Relaxed structures: amorphous Co38Ni33B29

A learned potential made each cell by melting and quenching, and DFT then relaxed it at 0 K.

A cell of the glass, with its volume free (B29Co37Ni33), relaxed in r2SCAN:
99
Lattice="9.6771 0 0 0 9.6771 0 0 0 9.6771" pbc="T T T"
Co 0.003 1.401 0.11
Ni 4.752 1.102 0.205
Ni 2.731 5.377 0.156
Ni 8.787 5.229 0.4
Co 4.395 3.737 0.549
Ni 1.493 7.199 0.804
Co 7.289 1.525 0.925
B 2.4 3.582 0.963
B 8.943 3.196 1.083
Ni 6.73 4.049 1.293
Co 8.186 9.025 1.302
Co 3.798 7.655 1.439
B 3.56 2.212 1.495
Ni 5.799 9.003 1.592
Co 1.655 1.87 1.796
Co 9.073 6.898 1.845
Ni 0.846 9.272 1.807
Co 6.719 6.581 1.92
Ni 1.103 4.928 1.971
Co 3.523 0.281 2.275
Ni 5.414 2.109 2.355
Co 9.121 1.646 2.493
Ni 4.741 5.484 2.463
Co 3.138 3.841 2.798
Ni 8.615 4.188 2.814
B 0.927 7.586 2.914
B 2.472 8.492 2.968
B 6.72 4.878 3.192
Co 2.616 6.469 3.202
Ni 7.29 0.459 3.258
B 6.988 2.996 3.343
B 6.846 8.11 3.255
B 5.225 0.222 3.421
Co 4.771 7.844 3.442
B 7.946 6.275 3.628
Co 0.944 3.009 3.688
Ni 8.791 8.288 3.718
Co 1.49 0.615 3.9
Co 3.542 1.915 4.001
B 1.783 4.837 4.033
Co 0.214 6.098 4.12
Ni 5.301 3.87 4.282
B 3.738 5.223 4.393
Co 6.044 6.232 4.556
Ni 5.904 1.635 4.676
Ni 8.3 2.306 4.741
Co 1.646 7.993 4.81
Ni 3.694 9.38 4.828
Co 8.009 4.709 5.113
Co 6.344 8.829 5.146
B 0.461 4.3 5.186
Co 2.731 3.593 5.331
Ni 3.787 6.964 5.418
Ni 9.116 0.054 5.462
Ni 0.803 2.062 5.829
B 4.532 2.594 5.831
Ni 8.048 7.099 5.757
B 1.523 0.037 5.883
B 7.248 0.903 5.989
Co 1.785 5.732 5.995
B 9.488 5.794 6.237
Ni 4.543 4.747 6.412
B 6.509 5.08 6.351
Ni 6.618 3.042 6.476
B 4.814 8.322 6.454
Co 2.903 1.515 6.563
Ni 5.129 0.599 6.667
Co 0.508 7.935 6.753
Ni 9.642 3.916 7.071
Co 2.937 8.765 7.074
Co 5.937 6.836 7.155
Co 8.674 1.6 7.328
Co 7.544 8.971 7.352
Co 2.425 3.945 7.632
Ni 7.992 5.451 7.712
Ni 3.332 6.433 7.697
Ni 1.062 0.406 7.815
B 8.58 7.271 7.757
Co 4.513 2.674 7.921
B 0.857 2.372 8.008
B 3.71 0.636 8.204
Ni 6.561 1.356 8.28
Co 0.728 6.03 8.314
Co 6.035 4.402 8.413
B 1.728 7.824 8.409
B 4.115 4.763 8.458
Ni 4.937 8.616 8.637
Co 8.066 3.185 8.912
B 8.211 0.34 9.017
Co 9.557 8.416 9.117
Co 2.528 2.061 9.172
B 3.268 7.466 9.28
Co 7.27 7.498 9.298
Ni 0.797 3.752 9.472
B 6.577 9.444 9.5
B 5.988 2.734 9.585
Ni 5.029 6.268 9.621
Ni 2.572 9.313 9.611
B 6.92 5.599 9.668

A cell of the glass, with its volume free (B29Co39Ni33), relaxed in r2SCAN:
101
Lattice="9.792 0 0 0 9.792 0 0 0 9.792" pbc="T T T"
Co 9.151 4.022 0.2
B 4.998 4.725 0.28
Co 2.913 7.826 0.293
B 3.3 1.454 0.421
Co 6.327 6.275 0.406
B 6.496 0.271 0.56
B 9.542 1.984 0.625
Co 6.788 3.898 0.726
Ni 1.677 2.862 0.808
Co 7.447 8.306 0.819
Co 0.249 8.148 1.04
Co 4.565 2.884 1.155
Ni 3.368 5.389 1.156
B 9.775 6.226 1.346
B 1.814 9.14 1.73
Ni 4.917 0.108 1.839
Ni 8.091 5.404 1.973
Co 0.139 0.752 2.139
Ni 4.679 7.304 2.127
Ni 0.968 4.77 2.228
Co 1.96 6.971 2.226
B 8.668 9.006 2.231
Co 7.227 0.983 2.344
Ni 2.68 1.083 2.278
Co 8.532 2.957 2.272
B 6.644 6.705 2.271
Co 5.485 4.963 2.48
B 3.256 8.774 2.619
B 6.39 3.024 2.651
Co 3.123 3.711 2.904
B 3.612 5.72 3.126
Ni 6.737 8.423 3.134
Co 9.033 7.19 3.231
Co 1.023 2.662 3.267
Ni 4.885 1.964 3.379
Co 0.988 8.662 3.526
B 4.836 8.785 3.543
B 7.288 4.234 3.613
B 9.199 1.778 3.931
Ni 9.207 4.63 4.023
Co 8.528 9.728 4.072
Ni 6.905 6.129 4.188
Co 3.324 7.426 4.2
Ni 3.442 0.092 4.393
B 4.911 5.983 4.367
Ni 1.369 6.087 4.379
Ni 7.439 2.368 4.545
B 1.479 4.098 4.639
Co 6.055 0.299 4.748
Ni 5.537 3.892 4.697
Co 2.725 2.474 4.915
Ni 0.914 0.795 4.956
Ni 3.347 4.936 5.065
B 4.582 1.696 5.307
Co 5.306 7.853 5.415
Co 7.63 8.073 5.437
Co 9.336 6.674 5.658
Ni 1.525 8.197 5.736
B 9.538 8.973 5.698
Ni 9.674 2.825 5.758
B 0.313 4.828 5.803
Ni 7.762 4.656 5.941
B 3.451 8.681 6.014
Co 8.209 0.689 6.356
Co 5.468 5.622 6.442
Ni 3.229 0.786 6.644
B 1.531 1.973 6.59
B 6.178 3.657 6.65
Ni 3.277 6.784 6.556
B 6.546 9.223 6.584
Ni 4.172 3.166 6.688
Co 1.854 4.019 6.834
Co 5.876 1.486 6.865
B 3.654 5.009 7.213
Ni 0.766 0.22 7.33
B 8.252 6.352 7.302
Co 7.776 2.756 7.51
Co 4.799 9.003 7.523
Co 0.867 6.745 7.65
Ni 8.826 8.345 7.554
Co 9.455 4.677 7.722
Co 6.608 7.418 7.846
Co 2.464 8.492 7.973
Ni 7.07 5.037 8.287
Co 2.506 2.074 8.411
Ni 0.089 2.205 8.44
B 2.668 6.333 8.449
Ni 7.028 9.739 8.445
Co 5.52 3.274 8.613
Co 4.6 6.242 8.664
B 3.397 0.197 8.841
B 1.235 3.782 8.812
Ni 3.248 4.197 8.941
B 0.575 8.515 8.857
Ni 5.059 1.094 9.263
Ni 8.723 6.529 9.374
Ni 9.032 0.1 9.619
Co 1.271 5.598 9.696
Co 5.217 8.386 9.69
Co 1.624 0.313 9.79
Ni 7.571 1.929 9.77

A cell of the glass, with its volume free (B29Co37Ni33), relaxed in r2SCAN:
99
Lattice="9.6847 0 0 0 9.6847 0 0 0 9.6847" pbc="T T T"
B 2.431 7.708 0.045
Co 7.479 8.806 0.035
Ni 4.745 0.97 0.256
Ni 8.916 0.834 0.833
Co 9.466 3.219 0.773
B 4.094 4.36 0.805
Ni 0.829 6.922 0.909
B 9.283 8.481 0.96
Co 5.663 5.622 1.225
B 7.662 2.413 1.257
Ni 2.977 6.016 1.344
Co 1.487 9.397 1.261
Ni 3.264 2.485 1.389
Ni 5.721 3.078 1.377
Co 3.705 8.643 1.43
Ni 8.029 6.842 1.514
Co 5.89 8.011 1.547
B 9.627 5.128 1.814
Co 7.715 4.486 1.91
Co 6.598 0.738 2.02
B 7.934 8.921 2.05
B 4.568 0.64 2.132
Co 1.044 1.848 2.172
Ni 1.746 4.22 2.446
B 1.116 6.176 2.811
Co 4.12 4.37 2.865
Ni 9.641 8.141 2.936
Ni 4.454 6.772 3.116
Ni 2.306 7.719 3.132
B 1.018 0.105 3.294
Ni 2.915 0.641 3.283
Co 7.26 2.649 3.289
Co 4.855 2.174 3.393
Ni 6.585 5.916 3.45
Co 8.741 0.653 3.475
B 2.753 2.687 3.475
Co 9.402 3.405 3.457
B 2.779 5.775 3.74
Co 8.989 5.931 3.705
Ni 4.822 9.037 3.692
B 5.9 4.038 3.754
Co 7.186 8.282 3.821
B 0.957 4.893 4.25
Ni 6.513 0.827 4.497
Ni 1.171 1.734 4.646
B 5.549 7.206 4.743
Ni 2.665 4.2 5.033
Co 7.643 4.331 5.037
Co 1.67 8.979 4.971
Ni 4.897 5.231 5.132
Ni 3.452 1.955 5.31
Ni 9.082 7.906 5.301
Ni 8.487 2.063 5.379
Co 1.405 6.509 5.372
Co 3.618 7.536 5.357
B 3.62 9.629 5.362
Co 5.759 2.802 5.536
B 7.85 9.471 5.475
B 9.153 5.746 5.72
Co 7.173 6.518 5.84
Co 0.344 3.812 5.854
Co 5.644 8.916 5.971
B 0.7 1.93 6.609
B 4.163 3.503 6.563
Co 9.384 0.254 6.702
B 7.378 3.137 6.742
B 0.875 8.363 6.69
Ni 2.118 0.469 6.918
Co 6.949 1.015 6.935
Co 5.211 6.966 7.106
B 3.877 8.864 7.059
Ni 5.965 4.614 7.214
Ni 4.459 1.241 7.36
Co 2.31 2.961 7.351
Co 8.422 4.755 7.351
Ni 7.593 8.389 7.362
Ni 3.599 5.252 7.468
Co 9.416 6.897 7.454
Ni 1.262 5.219 7.599
Co 2.408 7.53 7.629
B 5.991 2.594 7.736
Ni 8.852 2.366 7.917
B 8.402 0.44 8.434
B 0.445 3.704 8.545
Co 5.511 8.939 8.459
Co 4.497 3.294 8.806
Ni 0.426 8.818 8.792
B 3.168 1.848 8.947
Co 6.875 6.417 8.853
B 5.129 5.221 8.967
B 2.399 6.057 9.044
Co 2.996 9.451 8.959
Co 1.223 1.615 9.208
Ni 6.898 1.528 9.285
Co 7.115 3.961 9.266
Ni 4.335 7.046 9.321
B 8.746 7.306 9.299
Ni 9.147 5.343 9.496
Ni 2.152 4.106 9.592

A cell of the glass, with its volume free (B29Co39Ni33), relaxed in r2SCAN:
101
Lattice="9.7574 0 0 0 9.7574 0 0 0 9.7574" pbc="T T T"
Ni 9.701 3.465 0.025
Co 1.639 1.378 0.35
Ni 5.528 1.804 0.8
B 3.431 2.435 0.782
Ni 2.89 5.395 0.785
Ni 5.247 5.81 0.947
B 8.567 6.714 0.925
Co 7.163 9.379 1.028
Ni 7.968 2.397 1.135
B 6.09 3.884 1.066
Ni 0.542 5.694 1.244
B 5.477 7.941 1.154
Co 3.523 0.373 1.348
Co 9.335 0.488 1.26
Ni 7.709 5.024 1.282
Co 3.416 7.714 1.391
B 0.225 2.33 1.731
B 8.811 8.255 1.703
Co 1.135 8.371 1.724
Ni 1.906 3.409 1.787
Co 4.445 3.506 2.215
Co 7.148 7.408 2.447
B 1.958 6.622 2.46
B 5.895 5.107 2.634
Co 1.459 0.792 2.706
B 5.345 1.715 2.747
Co 9.337 4.014 2.752
Co 5.267 9.306 2.77
Co 6.794 3.275 2.887
Co 7.215 0.959 2.985
B 1.185 5.105 3.186
Ni 4.885 6.872 3.174
Ni 3.141 5.15 3.268
Co 9.578 6.765 3.317
Co 8.911 9.132 3.403
Co 3.605 1.428 3.513
Co 2.987 8.79 3.594
Ni 9.27 1.824 3.67
Co 7.581 5.433 3.684
B 1.056 8.56 3.877
Co 1.806 2.949 4.03
B 3.8 3.341 4.179
B 8.036 7.521 4.414
Co 5.251 4.657 4.53
Ni 5.722 2.07 4.735
Co 1.82 6.665 4.651
Co 7.97 3.543 4.848
B 3.87 6.353 4.825
Co 6.768 9.213 4.766
B 4.465 0.448 4.988
Ni 0.453 4.574 5.041
Co 1.333 0.699 5.07
B 7.653 1.465 5.12
Ni 6.383 6.814 5.135
Ni 4.576 8.266 5.354
Ni 9.616 8.253 5.493
B 1.93 8.478 5.495
Co 2.882 4.687 5.703
Co 3.452 2.185 5.812
Co 8.517 5.893 5.837
B 1.508 2.953 6
B 6.695 4.649 5.963
Ni 9.361 2.145 6.224
Co 3.075 9.756 6.541
B 0.023 0.288 6.567
Co 4.782 6.099 6.623
Ni 7.869 0.145 6.754
Ni 5.406 0.665 6.829
Co 7.057 2.611 6.828
Co 2.886 7.324 6.868
Co 0.818 6.359 6.986
Ni 4.944 3.765 7.053
B 8.258 4.235 7.056
Ni 6.184 8.1 7.249
B 2.843 3.323 7.327
Co 8.473 7.588 7.434
Co 1.63 1.567 7.519
Ni 0.556 4.031 7.475
Ni 6.88 5.707 7.639
B 4.354 8.702 7.599
Ni 1.013 8.751 7.559
B 8.642 2.789 8.142
Ni 3.044 5.238 8.094
B 5.678 2.315 8.283
Ni 3.855 1.628 8.546
Co 9.465 0.901 8.572
B 5.144 5.461 8.6
B 7.358 9.025 8.662
Ni 7.185 1.229 8.885
Ni 9.006 5.718 8.902
Ni 4.316 7.198 8.94
Ni 7.042 3.764 9.022
Ni 2.891 9.203 8.979
Co 2.244 3.341 9.178
B 1.211 5.091 9.168
Co 1.66 7.097 9.25
Ni 5.312 9.375 9.307
Co 4.606 3.773 9.457
Co 9.138 8.255 9.515
Ni 6.895 7.199 9.565
B 0.998 9.311 9.557
